Relaxed structures: Pnma CaZrO3(001) on Pm-3m BaSnO3(110)

1 cell of CaZrO3(001) on 2 of BaSnO3(110), with [100] along [1-10]; the film is strained by +3.1% and +1.1% in the plane and −1.5% along its normal. The learned potential PET-MAD placed the film on the substrate, for up to three pairs of terminations. DFT then relaxed up to 6 Å on each side of the interface, with the rest of the substrate held and the rest of the film rigid, and the same atoms of each slab alone.

The interface (14 Ba, 14 Ca, 84 O, 14 Sn and 14 Zr atoms), relaxed in r2SCAN+rVV10:
140
Lattice="0 5.8312 0 -8.2465 0 0 0 0 51.84" pbc="T T F"
O -6.184 4.471 6.52
O -2.061 4.471 6.52
Ba -8.245 5.684 7.528
Ba -4.122 5.684 7.528
O -8.245 2.621 7.672
O -4.122 2.621 7.672
Sn -6.183 2.974 7.769
Sn -2.06 2.974 7.769
O -6.185 1.304 8.968
O -2.061 1.304 8.968
O -6.188 4.23 9.34
O -2.065 4.23 9.34
O -4.124 0.017 10.599
O -0.001 0.017 10.599
Ba -4.126 2.889 10.65
Ba -0.003 2.889 10.65
Sn -6.185 5.826 10.603
Sn -2.062 5.826 10.603
O -6.185 1.458 12.072
O -2.062 1.458 12.072
O -6.185 4.373 12.072
O -2.062 4.373 12.072
Ba -4.123 0 13.53
Ba 0 0 13.53
Sn -6.185 2.916 13.53
O -4.123 2.916 13.53
Sn -2.062 2.916 13.53
O 0 2.916 13.53
O -6.185 1.458 14.988
O -2.062 1.458 14.988
O -6.185 4.373 14.988
O -2.062 4.373 14.988
Sn -6.185 0 16.446
O -4.123 0 16.446
Sn -2.062 0 16.446
O 0 0 16.446
Ba -4.123 2.916 16.446
Ba 0 2.916 16.446
O -6.185 1.458 17.903
O -2.062 1.458 17.903
O -6.185 4.373 17.903
O -2.062 4.373 17.903
Ba -4.123 0 19.361
Ba 0 0 19.361
Sn -6.185 2.916 19.361
O -4.123 2.916 19.361
Sn -2.062 2.916 19.361
O 0 2.916 19.361
O -6.185 1.458 20.819
O -2.062 1.458 20.819
O -6.185 4.373 20.819
O -2.062 4.373 20.819
O 0 0.025 22.201
O -4.123 0.008 22.322
Ba -4.124 2.926 22.272
Ba 0 2.907 22.257
Sn -6.2 5.828 22.277
Sn -2.046 5.828 22.277
O -6.294 4.326 23.68
O -1.952 4.326 23.68
O -6.269 1.425 23.791
O -1.978 1.425 23.791
O -4.123 2.94 25.01
Ba -4.123 0.06 25.136
Ba -0.001 5.789 25.131
Sn -6.165 2.929 25.223
Sn -2.082 2.929 25.223
O 0 2.875 25.513
O -5.987 4.505 26.494
O -2.26 4.505 26.494
O -5.9 1.662 26.844
O -2.346 1.662 26.843
O 0 0.27 27.731
Ca -4.12 3.129 27.848
Ca 0 2.685 27.971
Zr -6.207 5.799 28.114
Zr -2.039 5.798 28.115
O -4.124 5.569 28.512
O -6.704 4.056 29.156
O -1.548 4.053 29.154
O -6.533 1.093 29.801
O -1.716 1.091 29.803
O -4.125 2.691 30.175
Ca -8.244 5.493 30.708
Zr -6.178 2.903 30.804
Zr -2.064 2.902 30.809
Ca -4.121 0.314 30.871
O -0.002 3.11 31.372
O -5.704 4.641 31.876
O -2.545 4.639 31.878
O -5.723 1.736 32.476
O -2.532 1.731 32.473
O -8.245 0.227 32.985
Ca -4.128 3.212 33.458
Zr -6.184 5.817 33.547
Zr -2.061 5.817 33.546
Ca -8.239 2.59 33.635
O -4.125 5.578 34.106
O -6.649 4.068 34.617
O -1.597 4.068 34.617
O -6.646 1.152 35.221
O -1.596 1.153 35.22
O -4.125 2.666 35.731
Ca -8.239 5.506 36.204
Zr -6.185 2.901 36.291
Zr -2.062 2.901 36.291
Ca -4.128 0.295 36.379
O -8.244 3.139 36.852
O -2.528 4.648 37.364
O -5.724 4.652 37.362
O -5.723 1.736 37.965
O -2.532 1.731 37.962
O -8.245 0.227 38.475
Ca -4.128 3.212 38.947
Zr -6.184 5.817 39.036
Zr -2.061 5.817 39.036
Ca -8.239 2.59 39.124
O -4.125 5.578 39.596
O -6.649 4.068 40.107
O -1.597 4.068 40.107
O -6.682 1.183 40.683
O -1.567 1.181 40.683
O -4.122 2.661 41.24
Ca -0.001 5.486 41.665
Ca -4.124 0.322 41.848
Zr -6.186 2.864 41.805
Zr -2.059 2.864 41.803
O -8.245 3.178 42.37
O -5.837 4.785 42.694
O -2.41 4.786 42.694
O -5.819 1.712 43.447
O -2.424 1.714 43.45
O -8.245 0.239 44.426
Zr -6.123 5.541 44.486
Zr -2.121 5.542 44.485
Ca -0.003 2.686 44.602
Ca -4.123 2.618 44.788
O -4.122 0.167 45.021
O -6.273 3.8 45.322
O -1.966 3.804 45.326

The strained slab of Pnma CaZrO3(001) alone (14 Ca, 42 O and 14 Zr atoms), relaxed in r2SCAN+rVV10:
70
Lattice="0 5.8312 0 -8.2465 0 0 0 0 32" pbc="T T F"
O -6.096 1.977 6.965
O -2.151 1.978 6.966
O -0.001 5.61 7.264
Ca -0.002 3.174 7.506
Ca -4.124 3.103 7.695
Zr -6.247 0.241 7.805
Zr -2.002 0.241 7.805
O -4.124 5.552 7.861
O -6.546 4.08 8.843
O -1.704 4.08 8.843
O -6.546 1.007 9.591
O -1.703 1.007 9.591
O -4.125 2.606 9.92
Ca -0.001 5.459 10.442
Zr -6.185 2.919 10.488
Zr -2.063 2.919 10.491
Ca -4.123 0.302 10.63
O -0.002 3.119 11.045
O -5.692 4.608 11.6
O -2.557 4.607 11.601
O -5.724 1.722 12.185
O -2.533 1.717 12.182
O -8.245 0.213 12.694
Ca -4.129 3.197 13.167
Ca -8.24 2.576 13.344
Zr -6.185 5.803 13.256
Zr -2.062 5.803 13.255
O -4.126 5.564 13.816
O -6.65 4.054 14.326
O -1.598 4.054 14.326
O -6.647 1.138 14.93
O -1.597 1.139 14.929
O -4.127 2.651 15.44
Ca -8.24 5.492 15.913
Zr -6.186 2.887 16.001
Zr -2.063 2.887 16
Ca -4.128 0.281 16.088
O -8.245 3.124 16.561
O -5.725 4.638 17.071
O -2.529 4.634 17.073
O -5.724 1.722 17.675
O -2.533 1.717 17.671
O -8.245 0.213 18.184
Ca -4.129 3.197 18.656
Zr -6.185 5.803 18.745
Zr -2.062 5.803 18.745
Ca -8.24 2.576 18.834
O -4.126 5.564 19.305
O -6.65 4.054 19.816
O -1.598 4.054 19.816
O -6.683 1.169 20.392
O -1.568 1.167 20.392
O -4.123 2.647 20.949
Ca -0.002 5.471 21.374
Zr -6.187 2.85 21.514
Zr -2.06 2.85 21.512
Ca -4.125 0.308 21.558
O 0 3.164 22.079
O -5.838 4.771 22.403
O -2.411 4.772 22.403
O -5.82 1.698 23.157
O -2.425 1.7 23.159
O 0.001 0.225 24.136
Zr -6.124 5.527 24.195
Zr -2.122 5.527 24.194
Ca -0.004 2.672 24.311
Ca -4.124 2.604 24.497
O -4.123 0.153 24.73
O -6.274 3.786 25.031
O -1.967 3.79 25.035
